Relaxed structures from a DFT study of interstitial H near the interface of amorphous HfO2 on amorphous InGaZnO4

They can include metastable forms and reference structures, such as a clean host or a free molecule. Learned potentials proposed many of the starting structures, and made any amorphous part.

A periodic cell (Ga20HHf40In20O160Zn20, net moment 1 μB), relaxed in HSE06:
261
Lattice="11 0 0 0 11 0 0 0 26.3517" pbc="T T T"
O 7.918 1.092 0.046
O 6.07 8.428 0.098
In 1.728 9.335 0.243
O 4.364 5.746 0.422
O 5.199 0.107 0.467
Ga 0.858 4.346 0.709
O 3.444 8.3 0.656
In 9.595 2.128 0.921
O 10.382 5.612 0.857
Zn 5.24 2.046 1.011
O 0.207 7.98 1.118
O 7.673 9.809 1.502
Zn 6.98 7.494 1.58
O 7.193 5.428 1.679
In 4.853 9.584 1.808
O 0.75 10.306 1.846
In 1.892 1.049 1.915
In 9.709 9.55 1.871
O 0.751 2.842 1.969
O 1.843 5.38 1.965
Zn 7.287 0.616 2.062
O 3.649 2.165 2.197
Ga 9.008 5.522 2.211
In 3.643 6.62 2.195
O 8.787 7.463 2.296
O 6.621 2.429 2.375
Ga 0.661 6.782 2.463
O 9.244 3.676 2.626
O 9.275 0.869 2.655
O 5.362 7.766 2.764
O 3.213 10.457 2.808
Zn 2.961 3.797 2.889
Zn 6.216 4.227 2.935
O 1.996 7.841 3.106
O 4.51 4.915 3.444
O 5.862 10.854 3.385
O 10.467 5.94 3.617
Ga 1.644 9.631 3.564
Zn 4.247 0.942 3.703
In 0.109 3.859 3.783
Zn 8.169 2.468 3.852
O 10.312 9.298 3.923
O 1.224 0.62 4.087
O 7.666 6.007 4.522
In 9.118 7.61 4.515
In 10.201 0.373 4.597
O 1.998 4.034 4.568
In 5.8 7.206 4.731
Ga 6.844 10.396 4.842
O 3.691 6.858 4.939
O 6.782 3.306 5.022
O 7.291 8.666 4.975
O 8.178 0.695 5.216
O 10.21 2.65 5.183
O 3.748 1.711 5.389
O 2.08 9.459 5.415
In 3.648 4.854 5.526
Ga 7.267 4.842 5.892
In 2.025 0.635 6.078
Zn 5.432 2.19 6.061
Ga 3.009 8.045 6.113
O 5.984 0.106 6.324
O 5.644 5.642 6.299
O 9.915 7.519 6.466
O 10.973 10.747 6.5
O 4.75 8.502 6.718
Zn 0.385 8.805 6.764
Ga 10.639 3.066 6.929
Ga 7.745 1.01 7.066
O 0.076 4.78 7.411
O 8.333 4.919 7.4
O 1.825 7.46 7.372
O 3.3 4.531 7.548
Ga 4.874 10.174 7.461
O 0.998 1.932 7.589
Ga 9.769 6.108 7.588
O 6.474 2.266 7.7
Zn 5.543 6.99 7.713
O 3.136 10.745 7.709
O 9.199 2.191 7.765
Zn 1.747 5.632 8.045
O 8.46 10.619 8.038
In 10.392 0.402 8.433
O 7.18 7.302 8.685
In 7.814 3.487 8.921
O 0.597 9.54 8.867
O 5.73 10.414 9.051
Zn 2.012 2.279 9.151
Ga 4.202 4.546 9.227
In 7.554 9.22 9.21
Ga 2.373 10.022 9.247
O 4.511 6.458 9.261
O 10.272 6.667 9.342
Zn 5.49 1.41 9.426
O 3.917 2.697 9.545
O 6.097 4.493 9.991
O 3.607 8.92 10.036
O 2.394 5.426 10.076
Ga 10.906 8.328 10.088
O 2.137 0.477 10.302
O 7.149 2.013 10.279
O 10.069 0.902 10.41
In 6.327 6.575 10.512
Ga 3.158 7.146 10.54
O 9.075 3.96 10.604
O 9.259 9.011 10.581
Ga 9.666 5.682 10.796
O 1.312 2.778 10.923
O 1.373 7.876 11.144
O 6.484 8.768 11.08
Ga 4.907 9.857 11.103
O 5.037 0.683 11.301
In 8.258 0.665 11.319
Zn 0.617 0.548 11.551
In 3.363 1.85 11.558
Ga 1.702 4.427 11.56
O 8.19 6.42 11.613
Zn 6.729 3.337 11.702
O 4.543 6.74 11.887
O 0.057 5.298 11.953
O 3.468 3.934 12.12
In 9.859 3.178 12.438
In 8.315 8.505 12.385
O 0.251 9.893 12.592
O 4.252 9.409 12.79
O 7.921 2.156 12.888
Ga 4.46 5.211 12.878
Ga 1.108 8.336 13.012
O 8.077 10.527 13.019
O 6.175 4.514 13.144
O 10.789 1.524 13.19
O 2.671 0.997 13.315
O 1.981 6.683 13.517
Zn 5.462 8.166 13.501
O 1.211 3.821 13.584
O 10.348 7.497 13.595
Zn 7.797 5.767 13.662
O 7.21 7.605 13.828
Zn 10.161 10.724 13.886
O 9.441 4.565 13.967
Hf 0.355 5.54 14.169
Zn 3.333 10.323 14.166
Hf 1.443 2.028 14.485
H 10.07 7.741 14.491
Hf 7.405 0.992 14.634
O 4.275 5.528 14.709
O 1.874 8.846 14.757
O 5.656 2.273 15.096
Hf 3.002 7.124 15.319
O 4.707 8.211 15.345
Hf 5.692 4.253 15.4
O 8.944 10.894 15.394
O 0.658 0.301 15.519
O 7.386 5.183 15.608
O 8.432 2.364 15.72
O 6.072 10.84 15.721
O 2.877 2.595 15.85
O 0.092 2.797 15.919
O 1.707 5.575 15.877
O 10.258 5.992 15.879
O 3.337 10.747 16.062
Hf 9.192 4.263 16.183
Hf 4.524 1.269 16.542
Hf 10.002 1.157 16.566
Hf 1.314 9.746 16.726
Hf 5.855 9.05 16.791
O 7.527 8.05 16.932
O 10.793 8.253 17.087
O 2.386 7.843 17.151
O 5.427 4.325 17.339
Hf 1.775 3.371 17.47
Hf 0.599 6.403 17.458
O 10.886 4.342 17.654
O 10.494 10.602 17.804
O 8.314 4.641 17.938
O 5.102 7.427 17.92
O 5.86 1.492 18.042
Hf 9.05 8.764 18.144
Hf 6.749 6.122 18.184
O 9.34 1.973 18.291
O 3.486 2.312 18.26
O 2.262 10.271 18.356
O 5.109 9.942 18.513
O 7.961 10.404 18.545
O 1.048 1.993 18.643
O 2.102 5.161 18.567
Hf 3.55 8.52 19.036
Hf 5.23 3.231 19.16
O 8.131 7.207 19.217
Hf 9.83 3.761 19.297
O 10.594 6.17 19.308
Hf 9.692 0.404 19.643
Hf 6.323 0.27 19.75
Hf 2.565 0.862 19.686
O 5.843 5.309 19.715
O 1.675 7.791 19.7
O 9.998 9.023 19.955
O 6.848 2.525 20.177
O 4.566 1.29 20.366
Hf 1.378 5.786 20.381
O 8.633 4.772 20.511
O 0.548 0.188 20.606
O 3.015 9.943 20.614
O 9.729 2.189 20.737
O 0.407 4.057 20.717
O 4.269 7.611 20.666
O 4.184 3.842 20.797
O 8.118 0.178 20.908
Hf 9.259 6.668 20.922
Hf 0.803 9.145 21.046
O 2.281 2.023 21.378
O 6.002 9.935 21.436
Hf 4.668 5.734 21.61
O 0.16 7.041 21.742
Hf 7.53 3.576 21.753
Hf 0.391 2.251 21.875
O 7.942 7.835 21.868
O 2.545 5.944 21.984
Hf 4.135 2.347 22.326
O 6.509 5.234 22.288
Hf 4.198 9.244 22.261
Hf 7.916 9.787 22.385
O 2.091 8.702 22.597
O 10.094 9.572 22.559
O 4.053 0.245 22.842
O 8.942 5.618 22.835
O 6.17 2.452 22.885
O 5.096 7.404 23.088
O 8.739 2.889 23.223
O 4.149 4.302 23.213
O 0.612 0.832 23.444
O 0.415 3.406 23.52
Hf 1.537 6.982 23.453
Hf 7.25 6.745 23.566
O 8.525 0.125 24
O 7.253 8.789 24.098
O 3.261 2.127 24.293
Hf 9.693 4.43 24.333
Hf 10.409 10.426 24.37
O 3.982 9.288 24.494
O 6.133 0.338 24.578
Hf 7.342 2.004 24.564
O 0.096 6.036 24.577
O 2.959 6.364 24.689
Hf 4.136 0.258 24.874
O 5.895 5.872 24.89
O 0.631 8.641 24.886
Hf 1.206 2.072 24.997
Hf 3.987 4.377 25.179
O 8.506 6.391 25.225
Hf 4.586 7.444 25.32
O 8.201 3.657 25.528
O 5.541 3.106 25.753
Hf 7.29 10.044 25.779
O 10.816 0.8 25.91
O 10.718 3.334 25.921
Hf 10.165 7.29 25.853
O 9.315 9.259 25.872
O 2.238 3.712 25.988
O 2.39 0.391 26.112
Zn 6.813 4.811 26.248

A periodic cell (Ga40HHf80In40O320Zn40, charge +1), relaxed in HSE06:
521
Lattice="11 11 0 -11 11 0 0 0 26.3517" pbc="T T T"
O -4.94 8.424 0.112
O 6.062 8.423 0.111
O -3.097 12.08 0.055
O 7.904 12.085 0.053
In -9.282 9.33 0.248
In 1.72 9.326 0.25
O 4.372 5.732 0.432
O 4.365 16.737 0.429
O -5.809 11.099 0.478
O 5.192 11.095 0.474
Ga 0.859 4.334 0.714
O -7.566 8.292 0.66
O 3.437 8.29 0.662
Ga 0.864 15.335 0.716
In -1.417 2.121 0.914
O -0.61 5.611 0.877
In -1.428 13.132 0.911
O -0.608 16.612 0.877
Zn -5.77 13.037 1.01
Zn 5.228 13.035 1.004
O 0.194 7.976 1.125
O 0.194 18.979 1.127
O -3.325 9.8 1.511
O 7.672 9.801 1.512
Zn -4.032 7.479 1.584
Zn 6.971 7.485 1.589
O -3.813 5.416 1.675
O -3.812 16.422 1.684
In -6.155 9.572 1.811
In 4.846 9.572 1.813
In -1.295 9.534 1.872
O -10.259 10.301 1.861
O 0.743 10.299 1.86
In -9.111 12.039 1.917
In 1.886 12.04 1.918
In -1.297 20.533 1.876
O 0.75 2.833 1.979
O 1.843 5.366 1.977
O 0.757 13.838 1.984
O 1.843 16.369 1.977
Zn -3.726 11.605 2.064
Zn 7.272 11.607 2.061
Ga -1.998 5.509 2.214
In 3.633 6.612 2.192
O -7.356 13.155 2.209
O 3.644 13.153 2.206
Ga -1.996 16.512 2.215
In 3.631 17.615 2.192
O -2.227 7.446 2.31
O -2.225 18.449 2.316
O -4.396 13.422 2.384
O 6.602 13.42 2.382
Ga 0.65 6.766 2.462
Ga 0.649 17.768 2.463
O -1.762 3.671 2.631
O -1.762 14.673 2.631
O -1.747 11.891 2.675
O 9.252 11.887 2.677
O -5.651 7.751 2.774
O 5.349 7.753 2.775
O -7.793 10.445 2.819
O 3.207 10.445 2.82
Zn 2.958 3.789 2.899
Zn 2.955 14.787 2.897
Zn -4.803 15.222 2.916
Zn 6.194 15.221 2.909
O 1.985 7.827 3.108
O 1.984 18.829 3.11
O -5.141 10.842 3.395
O 5.859 10.843 3.397
O 4.505 4.905 3.469
O 4.504 15.903 3.465
O -0.538 5.927 3.628
Ga -9.362 9.618 3.571
Ga 1.639 9.617 3.571
O -0.537 16.929 3.629
Zn -6.759 11.93 3.71
Zn 4.242 11.932 3.707
In 0.104 3.848 3.787
Zn -2.843 13.457 3.845
Zn 8.156 13.455 3.841
In 0.102 14.849 3.788
O -0.712 9.29 3.929
O -0.71 20.289 3.932
O -9.779 11.601 4.103
O 1.22 11.604 4.1
O -3.35 5.983 4.533
In -1.9 7.594 4.513
O -3.349 16.984 4.54
In -1.898 18.594 4.519
O 1.993 4.014 4.581
In -0.81 11.367 4.596
In 10.193 11.365 4.6
O 1.991 15.013 4.58
In -5.218 7.176 4.736
In 5.783 7.176 4.738
Ga -4.162 10.371 4.849
Ga 6.838 10.371 4.849
O 3.676 6.845 4.955
O -3.73 8.638 4.983
O 7.271 8.638 4.985
O -4.216 14.268 5.047
O 6.787 14.265 5.043
O 3.676 17.845 4.955
O -0.788 2.636 5.189
O -2.825 11.655 5.244
O 8.177 11.652 5.247
O -0.794 13.643 5.191
O -8.939 9.431 5.428
O 2.056 9.431 5.427
O -7.255 12.687 5.405
O 3.746 12.691 5.401
In 3.625 4.847 5.548
In 3.624 15.846 5.543
Ga -3.747 4.812 5.896
Ga -3.75 15.814 5.902
Ga -8.001 8.025 6.137
Ga 2.996 8.026 6.136
In -8.979 11.605 6.09
In 2.017 11.616 6.086
Zn -5.563 13.15 6.068
Zn 5.439 13.15 6.063
O -5.371 5.61 6.306
O -5.024 11.075 6.335
O 5.978 11.075 6.336
O -5.372 16.615 6.31
O -1.094 7.493 6.457
O -0.044 10.739 6.496
O -1.095 18.493 6.465
O -0.043 21.732 6.501
O -6.256 8.472 6.733
O 4.738 8.475 6.736
Zn 0.373 8.789 6.749
Zn 0.374 19.785 6.761
Ga -0.364 3.037 6.937
Ga -0.372 14.045 6.94
Ga -3.266 11.964 7.089
Ga 7.735 11.963 7.09
O 0.068 4.751 7.423
O -2.677 4.889 7.4
O 1.805 7.427 7.38
O 0.056 15.757 7.437
O -2.684 15.891 7.409
O 1.809 18.431 7.385
Ga -6.128 10.142 7.478
Ga 4.866 10.146 7.477
O 0.997 1.908 7.599
O 3.289 4.511 7.567
Ga -1.239 6.078 7.572
O 0.991 12.915 7.597
O 3.279 15.512 7.56
Ga -1.252 17.086 7.589
Zn -5.457 6.96 7.726
Zn 5.537 6.963 7.731
O -7.87 10.702 7.71
O 3.126 10.715 7.703
O -4.531 13.231 7.714
O 6.47 13.235 7.71
O -1.807 2.159 7.764
O -1.812 13.162 7.768
Zn 1.737 5.608 8.081
O -2.553 10.586 8.08
O 8.443 10.592 8.096
Zn 1.73 16.61 8.083
In -0.616 11.378 8.43
In 10.387 11.376 8.434
O -3.83 7.278 8.703
O 7.168 7.284 8.7
O 0.582 9.528 8.832
O 0.584 20.53 8.846
In -3.2 3.45 8.923
In -3.207 14.451 8.929
O -5.259 10.396 9.05
O 5.727 10.407 9.053
Zn 2.031 2.25 9.155
Zn 2.016 13.263 9.157
Ga 4.189 15.533 9.245
Ga 4.197 4.532 9.257
O 4.497 6.434 9.271
O -0.757 6.652 9.32
In -3.452 9.188 9.264
In 7.541 9.19 9.273
Ga -8.634 9.987 9.262
Ga 2.357 9.999 9.251
O 4.497 17.429 9.259
O -0.777 17.665 9.335
Zn 5.491 12.394 9.443
Zn -5.502 12.381 9.451
O -7.071 13.68 9.548
O 3.921 13.688 9.547
Ga -0.111 8.313 10.047
O -7.378 8.899 10.029
O 3.608 8.903 10.011
O -4.905 15.482 10.005
O 6.099 15.473 9.994
O 2.383 5.4 10.105
O 2.382 16.395 10.106
Ga -0.12 19.322 10.067
O -8.848 11.463 10.282
O 2.135 11.468 10.278
O -3.839 12.967 10.297
O 7.17 12.955 10.285
O -0.928 11.891 10.393
O 10.084 11.906 10.396
In -4.689 6.584 10.545
Ga 3.142 7.136 10.548
Ga 3.143 18.128 10.543
O -1.971 3.948 10.592
In 6.309 6.597 10.551
O -1.735 8.987 10.589
O -2.018 14.963 10.623
O -1.742 20.017 10.606
Ga -1.38 5.675 10.767
Ga -1.402 16.689 10.788
O 1.345 2.744 10.94
O 1.337 13.754 10.941
O 1.366 7.893 11.074
O -4.511 8.76 11.097
O 6.46 8.771 11.087
Ga -6.085 9.825 11.115
Ga 4.899 9.85 11.088
O 1.374 18.892 11.068
O -5.971 11.654 11.301
O 5.019 11.68 11.299
In -2.687 11.694 11.379
In 8.32 11.67 11.362
Zn -10.359 11.618 11.546
Ga 1.704 4.396 11.61
O -2.833 6.399 11.617
Zn 0.627 11.617 11.551
In -7.619 12.836 11.565
In 3.36 12.847 11.564
Ga 1.679 15.41 11.623
O -2.849 17.434 11.621
Zn 6.73 14.33 11.687
Zn -4.234 14.379 11.701
O -0.003 5.21 11.903
O -6.465 6.726 11.866
O 4.528 6.734 11.884
O -0.023 16.215 11.906
O 3.487 3.913 12.129
O 3.454 14.915 12.161
In -1.156 3.232 12.459
In -2.445 8.446 12.511
In -1.155 14.26 12.489
In -2.438 19.447 12.54
O 0.262 9.958 12.568
O 0.294 20.959 12.56
O -6.732 9.413 12.811
O 4.222 9.428 12.773
Ga 4.439 5.22 12.895
Ga 1.029 8.34 12.948
O -3.086 13.182 12.906
O 7.928 13.177 12.889
Ga 4.434 16.223 12.886
Ga 1.044 19.327 12.948
O -2.908 10.509 13.013
O 8.041 10.51 12.999
O 6.154 15.511 13.133
O -0.226 1.574 13.192
O -0.243 12.576 13.189
O -4.838 15.538 13.169
O -8.357 12.034 13.326
O 2.619 12.033 13.317
O 2.001 6.702 13.418
O -0.63 7.483 13.382
O 2.002 17.707 13.445
O -0.624 18.499 13.352
Zn -5.445 8.268 13.533
Zn 5.507 8.264 13.469
O 1.191 3.925 13.59
Zn -3.268 5.75 13.649
O 1.137 14.927 13.598
Zn -3.267 16.811 13.73
O -3.742 7.609 13.843
O 7.212 7.65 13.841
Zn -0.766 10.742 13.937
Zn 10.29 10.721 13.949
O -1.563 4.597 14.021
O -1.629 15.63 13.999
Hf 0.245 5.728 14.068
Zn -7.724 10.334 14.142
Zn 3.259 10.341 14.123
Hf 0.217 16.746 14.128
Hf 1.423 2.123 14.463
Hf 1.411 13.134 14.463
Hf 7.398 11.945 14.604
Hf -3.591 11.994 14.64
O 4.199 5.499 14.726
O 1.835 8.861 14.724
O 4.261 16.53 14.714
O 1.854 19.865 14.735
O -5.358 13.272 15.096
O 5.638 13.26 15.078
Hf 2.966 7.155 15.244
O 4.695 8.2 15.309
Hf 2.991 18.159 15.261
O -6.264 8.214 15.354
O -2.051 10.907 15.395
O 8.953 10.88 15.358
Hf 5.661 15.237 15.401
Hf -5.353 15.25 15.414
O -10.344 11.312 15.508
O 0.648 11.329 15.516
O -3.629 5.146 15.607
O -4.919 10.843 15.732
O 6.067 10.825 15.704
O 8.401 13.336 15.719
O -2.575 13.375 15.726
O -3.676 16.209 15.686
O 1.501 5.759 15.802
H -1.584 6.898 15.782
O 2.862 13.62 15.847
O 1.645 16.698 15.819
O 0.067 2.776 15.933
O -0.964 6.173 15.936
O -8.149 13.634 15.857
O 0.087 13.798 15.939
O -0.801 17.029 15.914
O 3.321 10.739 16.039
O -7.672 10.757 16.05
Hf -1.845 4.181 16.197
Hf -1.821 15.29 16.197
Hf -6.486 12.267 16.541
Hf 4.508 12.259 16.523
Hf -1.01 1.128 16.559
Hf -1.011 12.172 16.579
Hf -9.664 9.745 16.713
Hf 1.328 9.772 16.696
Hf -5.119 9.043 16.789
Hf 5.835 9.025 16.761
O -3.408 8.085 16.89
O 7.523 8.072 16.937
O 2.417 7.862 17.125
O -0.186 8.289 17.141
O 2.427 18.879 17.138
O -0.182 19.277 17.143
O -5.633 15.283 17.346
O 5.412 15.299 17.343
Hf 0.601 17.422 17.443
Hf 1.746 3.363 17.483
Hf 1.753 14.354 17.482
O -0.123 4.428 17.56
Hf 0.673 6.494 17.551
O -0.117 15.354 17.643
O -0.534 10.623 17.836
O 10.486 10.621 17.826
O -2.696 4.617 17.935
O -5.85 7.42 17.93
O 5.097 7.409 17.905
O 5.833 12.468 18.031
O -2.689 15.64 17.963
O -5.164 12.478 18.052
Hf -1.95 19.768 18.146
Hf -4.267 6.092 18.21
Hf -1.951 8.79 18.169
Hf -4.249 17.11 18.169
O -1.643 2.03 18.261
O 2.26 10.271 18.342
O -1.668 13.009 18.303
O -7.547 13.284 18.263
O 3.462 13.284 18.255
O -8.742 10.295 18.353
O -5.888 9.93 18.515
O 5.107 9.918 18.5
O 2.102 16.155 18.544
O 2.106 5.157 18.553
O -3.044 10.42 18.581
O 7.98 10.434 18.557
O 1.01 2.048 18.698
O 1.026 12.987 18.666
Hf -7.448 8.522 19.025
Hf 3.555 8.505 19.009
O -2.877 7.195 19.199
Hf -5.796 14.219 19.163
Hf 5.202 14.201 19.155
O -2.879 18.198 19.202
Hf -1.133 3.824 19.286
O -0.407 6.094 19.334
Hf -1.162 14.809 19.308
O -0.41 17.13 19.321
O 1.64 7.737 19.618
Hf -1.333 11.464 19.649
Hf 9.663 11.46 19.629
O -5.163 5.274 19.729
Hf 6.311 11.255 19.745
Hf 2.548 11.845 19.686
Hf -8.448 11.86 19.696
O -5.159 16.287 19.707
O 1.668 18.787 19.682
Hf -4.693 11.267 19.763
O -1.012 8.896 19.992
O -1.02 19.94 19.977
O -4.173 13.505 20.177
O 6.826 13.491 20.161
Hf 1.401 5.759 20.419
O -6.456 12.286 20.376
O 4.546 12.268 20.36
Hf 1.387 16.785 20.371
O -2.365 4.783 20.511
O -2.367 15.79 20.54
O 4.246 7.59 20.65
O -7.998 9.936 20.611
O 2.982 9.909 20.601
O -10.498 11.184 20.607
O 0.509 11.163 20.603
O -1.302 2.235 20.725
O 0.434 4.044 20.736
O -6.741 7.596 20.656
O 0.433 15.05 20.724
O -1.295 13.227 20.758
O -6.849 14.841 20.797
O 4.165 14.822 20.798
Hf -1.737 6.699 20.917
O -2.884 11.183 20.931
O 8.114 11.182 20.92
Hf -1.739 17.701 20.914
Hf 0.794 9.122 21.032
Hf 0.788 20.131 21.037
O -5.009 9.933 21.441
O 5.989 9.925 21.424
O -8.738 13.001 21.402
O 2.269 12.991 21.389
Hf 4.68 5.722 21.606
Hf 4.667 16.716 21.616
Hf -3.465 3.549 21.718
O 0.186 7.018 21.741
Hf -3.469 14.554 21.74
O 0.17 18.037 21.742
Hf 0.368 2.236 21.877
O -3.087 7.833 21.863
Hf 0.385 13.26 21.882
O -3.088 18.835 21.864
O 2.561 5.943 22.011
O 2.546 16.935 21.987
Hf 4.186 9.227 22.25
O -4.483 5.208 22.289
Hf -6.815 9.231 22.257
Hf -6.878 13.339 22.331
Hf 4.127 13.33 22.325
O -4.483 16.216 22.292
Hf -3.097 9.782 22.393
Hf 7.905 9.784 22.386
O 2.079 8.695 22.59
O -0.913 9.55 22.567
O 2.081 19.696 22.594
O -0.927 20.555 22.572
O -2.04 5.646 22.839
O -6.958 11.232 22.846
O 4.044 11.223 22.838
O -4.838 13.437 22.884
O 6.169 13.432 22.871
O -2.042 16.65 22.857
O -5.91 7.39 23.082
O 5.09 7.395 23.079
O -2.268 2.891 23.213
O 4.154 4.29 23.218
O -2.28 13.9 23.241
O 4.148 15.285 23.215
Hf 1.536 17.972 23.449
O 0.597 0.822 23.451
O 0.407 3.394 23.523
Hf 1.538 6.982 23.47
O 0.597 11.83 23.45
O 0.408 14.405 23.529
Hf -3.75 6.73 23.558
Hf -3.745 17.737 23.563
O -2.482 11.115 24.011
O 8.514 11.124 24.008
O -3.752 8.774 24.109
O 7.249 8.781 24.107
Hf -1.311 4.425 24.323
O -7.745 13.115 24.301
O 3.252 13.106 24.292
Hf -1.313 15.432 24.34
Hf -0.598 10.418 24.37
Hf 10.399 10.416 24.374
O -7.024 9.274 24.495
O 3.971 9.27 24.492
O 0.098 6.026 24.587
O -4.874 11.327 24.585
O 6.122 11.329 24.582
Hf -3.678 13.005 24.573
Hf 7.334 12.996 24.554
O 0.1 17.03 24.59
O 2.96 6.354 24.706
O 2.96 17.354 24.692
O -5.109 5.866 24.89
O 0.631 8.631 24.892
Hf -6.871 11.244 24.875
Hf 4.126 11.241 24.87
O -5.106 16.867 24.89
O 0.625 19.639 24.893
Hf 1.198 2.065 24.999
Hf 1.199 13.063 25.002
Hf 3.987 4.368 25.182
O -2.498 6.369 25.237
Hf 3.986 15.371 25.181
O -2.499 17.372 25.249
Hf -6.416 7.437 25.318
Hf 4.588 7.437 25.319
O -2.796 3.64 25.526
O -2.788 14.637 25.562
Hf -3.712 10.035 25.784
Hf 7.284 10.038 25.785
O -5.454 14.094 25.752
O 5.539 14.098 25.752
O -0.192 0.797 25.921
O -0.285 3.334 25.927
Hf -0.84 7.278 25.855
O -1.688 9.248 25.878
O -0.193 11.796 25.921
O -0.278 14.333 25.931
Hf -0.837 18.283 25.856
O -1.693 20.252 25.881
O 2.239 3.7 25.996
O 2.244 14.697 25.998
O -8.616 11.379 26.121
O 2.384 11.377 26.121
Zn -4.178 4.806 26.235
Zn -4.175 15.817 26.242
